Relaxed surfaces of LaTh4Sm2N7 (R-3m)

Miller indices refer to the conventional cell with roughly a = 3.6 Å, c = 62.1 Å. A slab's termination, or an adsorbate's site, needn't be the most stable one. Unless it was free, the lattice is the bulk crystal's, which may come from another functional.

A (0 1 -1 14) slab (4 La, 28 N, 8 Sm and 16 Th atoms), relaxed in r2SCAN:
56
Lattice="3.65 0 0 0 25.5181 0 0 0 23.6219" pbc="T T F"
Th 1.825 5.352 7.952
N 0 7.005 7.987
La 1.825 9.053 7.975
Th 1.825 12.826 7.982
Th 1.825 19.989 7.977
Sm 1.825 1.695 8.145
N 0 3.584 8.137
N 0 11.135 8.083
N 0 14.512 8.06
Sm 1.825 16.37 8.107
N 0 18.324 8.111
N 0 21.839 8.142
Th 1.825 23.691 8.052
N 0 25.34 8.116
N 1.825 5.267 10.261
N 1.825 12.739 10.343
N 1.825 20.029 10.305
N 1.825 9.198 10.41
N 1.825 16.368 10.429
N 1.825 23.618 10.406
N 1.825 1.735 10.485
La 0 7.251 10.529
Th 0 10.929 10.501
Sm 0 14.589 10.544
Th 0 3.544 10.566
Th 0 18.168 10.561
Th 0 21.823 10.602
Sm 0 25.447 10.608
Sm 1.825 12.735 13.013
Th 1.825 16.358 13.02
Th 1.825 1.735 13.121
La 1.825 5.413 13.093
Th 1.825 9.12 13.056
N 0 10.929 13.137
Th 1.825 20.014 13.061
Sm 1.825 23.593 13.078
N 0 3.466 13.212
N 0 14.564 13.216
N 0 21.814 13.193
N 0 18.153 13.316
N 0 25.443 13.279
N 0 7.397 13.361
N 1.825 1.528 15.539
N 1.825 9.08 15.484
Sm 0 10.969 15.477
N 1.825 12.842 15.506
N 1.825 16.343 15.48
N 1.825 19.858 15.511
Sm 0 21.811 15.515
La 0 3.61 15.647
N 1.825 5.659 15.635
Th 0 14.491 15.569
Th 0 18.193 15.645
N 1.825 23.669 15.562
Th 0 25.356 15.64
Th 0 7.311 15.67

A (0 1 -1 11) slab (8 La, 56 N, 16 Sm and 32 Th atoms), relaxed in r2SCAN:
112
Lattice="7.3 0 0 1.825 23.8308 0 0 0 26.6878" pbc="T T F"
La 1.825 23.289 7.683
N 3.402 21.597 8.095
N 7.547 21.597 8.095
Th 1.825 19.871 8.239
Th 5.475 20.14 8.225
N 3.762 18.358 8.645
N 7.188 18.357 8.645
Sm 1.825 16.407 8.898
Sm 5.475 16.522 8.876
Th 5.475 13.013 9.145
N 3.642 14.655 9.061
N 7.308 14.655 9.061
Th 1.825 12.983 9.159
Th 1.825 9.335 9.443
Th 5.475 9.345 9.439
N 3.655 11.183 9.42
N 7.295 11.183 9.421
N 3.649 7.703 9.737
N 7.3 7.696 9.738
Sm 1.82 5.762 9.917
Sm 5.479 5.764 9.915
N 7.3 0.415 10.017
Th 1.847 2.255 10.11
Th 5.453 2.255 10.11
N 3.65 3.93 10.063
N 7.3 3.938 10.085
N 3.65 0.663 10.485
N 5.475 20.353 10.492
La 3.663 22.305 10.53
La 7.286 22.306 10.529
N 1.825 20.255 10.583
Th 3.658 18.621 11.074
Th 7.292 18.621 11.075
N 1.825 16.814 11.192
N 5.475 16.821 11.24
N 1.825 13.184 11.508
N 5.475 13.196 11.495
Sm 3.656 15.006 11.521
Sm 7.293 15.006 11.522
N 1.825 9.613 11.757
N 5.475 9.613 11.754
Th 3.651 11.425 11.878
Th 7.299 11.425 11.878
N 1.827 5.998 12.234
N 5.473 6 12.231
Th 3.65 7.796 12.191
Th 7.3 7.795 12.194
N 1.799 2.367 12.511
N 5.501 2.367 12.51
Sm 3.65 4.236 12.526
Sm 7.3 4.225 12.52
Th 7.3 0.589 12.849
Th 3.65 0.613 12.86
N 3.646 22.775 13.117
N 7.304 22.774 13.117
La 1.825 20.745 13.334
La 5.475 20.768 13.354
N 3.654 18.737 13.571
N 7.296 18.738 13.571
Th 1.825 17.068 13.828
Th 5.475 17.092 13.838
Sm 1.825 13.446 14.162
Sm 5.475 13.456 14.168
N 3.676 15.314 14.177
N 7.274 15.314 14.177
Th 1.825 9.885 14.497
Th 5.475 9.886 14.494
N 3.648 11.683 14.454
N 7.302 11.682 14.457
Th 1.824 6.256 14.81
Th 5.476 6.256 14.81
N 3.65 8.069 14.931
N 7.3 8.068 14.934
Sm 1.819 2.675 15.166
Sm 5.482 2.675 15.166
N 3.65 4.497 15.18
N 7.3 4.485 15.193
N 7.3 0.861 15.447
N 3.65 0.867 15.496
Th 3.642 22.891 15.613
Th 7.308 22.891 15.613
N 5.475 21.257 16.105
N 1.825 17.018 16.203
La 3.637 19.207 16.158
La 7.314 19.207 16.159
N 1.825 21.16 16.196
N 5.475 13.743 16.602
N 1.825 13.751 16.624
Th 3.628 15.427 16.578
Th 7.322 15.426 16.578
N 5.475 17.266 16.67
Sm 3.655 11.919 16.771
Sm 7.296 11.917 16.773
N 1.826 9.978 16.951
N 5.475 9.985 16.95
Th 3.65 8.347 17.244
Th 7.3 8.336 17.248
N 1.82 6.499 17.268
N 5.48 6.498 17.267
Th 3.65 4.699 17.529
Th 7.3 4.668 17.542
N 1.833 3.026 17.627
N 5.467 3.026 17.627
Sm 7.3 1.16 17.812
Sm 3.65 1.275 17.79
N 3.538 23.155 18.043
N 7.412 23.155 18.043
Th 5.475 21.641 18.449
Th 1.825 21.372 18.463
N 3.898 19.915 18.593
N 7.053 19.915 18.593
La 5.475 18.223 19.005

A (01-18) slab (8 La, 56 N, 16 Sm and 32 Th atoms), relaxed in r2SCAN:
112
Lattice="7.3 0 0 0 22.4639 0 0 0 27.36" pbc="T T F"
La 0 21.985 7.773
N 0 10.679 8.217
Th 1.765 9.323 8.264
Th 5.535 9.323 8.264
N 1.577 20.357 8.365
N 5.723 20.357 8.365
Th 3.65 18.928 8.647
Th 0 18.652 8.685
N 0 7.767 8.846
N 3.65 7.756 8.898
Sm 1.831 5.904 9.298
Sm 5.469 5.904 9.298
N 1.936 17.211 9.258
N 5.364 17.211 9.258
N 0 4.179 9.701
N 3.65 4.179 9.667
Sm 0 15.278 9.723
Sm 3.65 15.396 9.685
Th 1.845 2.505 9.895
Th 5.455 2.505 9.895
N 0 0.709 10.022
N 1.843 13.628 10.091
N 5.457 13.628 10.091
Th 0 11.882 10.225
Th 3.65 11.98 10.328
N 3.65 0.976 10.452
N 1.844 10.037 10.545
N 5.456 10.037 10.545
La 1.836 21.306 10.721
La 5.464 21.306 10.721
N 3.65 19.37 10.885
N 0 19.282 10.976
Th 3.65 8.302 11.231
Th 0 8.263 11.265
N 1.827 6.511 11.575
N 5.473 6.511 11.575
Th 1.833 17.724 11.642
Th 5.467 17.724 11.642
N 0 15.942 11.957
N 3.65 15.965 12.011
Sm 0 4.769 12.08
Sm 3.65 4.786 12.075
N 1.801 2.919 12.26
N 5.499 2.919 12.26
Sm 1.819 14.143 12.488
Sm 5.481 14.143 12.488
N 3.65 12.396 12.732
Th 0 1.2 12.805
Th 3.65 1.224 12.814
N 0 12.377 12.779
Th 1.815 10.646 13.236
Th 5.485 10.646 13.236
N 1.821 22.08 13.252
N 5.479 22.08 13.252
N 0 8.861 13.688
N 3.65 8.858 13.672
La 0 20.078 13.672
La 3.65 20.106 13.688
Th 1.835 7.073 14.124
Th 5.465 7.073 14.124
N 1.829 18.103 14.108
N 5.471 18.103 14.108
Th 0 16.496 14.547
N 0 5.324 14.628
N 3.65 5.342 14.581
Th 3.65 16.519 14.555
Sm 1.831 3.577 14.872
Sm 5.469 3.577 14.872
N 1.849 14.8 15.1
N 5.451 14.8 15.1
N 0 1.755 15.349
Sm 0 12.933 15.285
Sm 3.65 12.95 15.28
N 3.65 1.778 15.403
Th 1.817 22.46 15.718
Th 5.483 22.46 15.718
N 1.823 11.209 15.785
N 5.477 11.209 15.785
Th 0 9.418 16.129
Th 3.65 9.456 16.095
N 3.65 20.902 16.384
N 0 20.814 16.475
La 1.814 18.878 16.639
La 5.486 18.878 16.639
N 1.806 7.682 16.815
N 5.494 7.682 16.815
N 0 16.743 16.908
Th 0 5.739 17.032
Th 3.65 5.838 17.135
N 1.807 4.091 17.269
N 5.493 4.091 17.269
N 3.65 17.01 17.338
Th 1.805 15.214 17.465
Th 5.495 15.214 17.465
Sm 3.65 2.441 17.637
Sm 0 2.323 17.675
N 0 13.541 17.693
N 3.65 13.541 17.659
N 1.714 0.508 18.102
N 5.586 0.508 18.102
Sm 1.819 11.815 18.062
Sm 5.481 11.815 18.062
N 0 9.964 18.462
N 3.65 9.953 18.514
Th 0 21.256 18.713
Th 3.65 21.531 18.675
N 2.073 19.827 18.995
N 5.227 19.827 18.995
N 3.65 7.04 19.143
Th 1.885 8.397 19.096
Th 5.415 8.397 19.096
La 3.65 18.198 19.587
